Relaxed surfaces of MoS4 (P1)

Miller indices refer to the conventional cell with roughly a = 5.5 Å, b = 13.5 Å, c = 6.3 Å, alpha = 93.1°, beta = 89.9°, gamma = 92.7°. A slab's termination, or an adsorbate's site, needn't be the most stable one. Unless it was free, the lattice is the bulk crystal's, which may come from another functional.

A (010) slab (4 Mo and 16 S atoms), relaxed in r2SCAN+rVV10 with the first 7 atoms held:
20
Lattice="5.4894 0 0 0.0166 6.3379 0 0 0 25.0697" pbc="T T F"
S 3.606 0.017 10.408
S 0.859 1.592 10.415
S 3.615 3.179 10.412
S 0.867 4.762 10.41
S 2.62 4.967 13.36
S 2.351 2.949 13.718
S 4.502 5.461 14.004
S 3.601 0.011 7.297
S 0.863 1.594 7.295
S 3.61 3.182 7.298
S 0.873 4.762 7.298
Mo 5.434 0.012 8.851
Mo 2.691 1.597 8.853
Mo 5.442 3.177 8.853
Mo 2.702 4.766 8.859
S 1.094 2.771 15.327
S 4.303 0.032 15.839
S 2.169 2.574 17.063
S 4.402 5.003 17.366
S 2.484 4.442 17.861

A (010) slab (4 Mo and 16 S atoms), relaxed in r2SCAN+rVV10 with the first 7 atoms held:
20
Lattice="5.4894 0 0 0.0166 6.3379 0 0 0 25.0657" pbc="T T F"
S 2.499 3.138 10.994
S 4.746 5.552 11.285
S 2.793 5.039 11.709
S 3.602 0.018 14.666
S 0.863 1.594 14.65
S 3.612 3.177 14.659
S 0.871 4.76 14.657
S 3.166 5.367 7.176
S 2.871 3.379 7.653
S 4.987 5.93 7.931
S 1.524 3.274 9.194
S 4.691 0.551 9.726
Mo 5.435 0.012 16.214
Mo 2.69 1.598 16.219
Mo 5.442 3.178 16.215
Mo 2.702 4.765 16.213
S 3.604 0.01 17.773
S 0.861 1.594 17.773
S 3.612 3.182 17.773
S 0.871 4.763 17.77
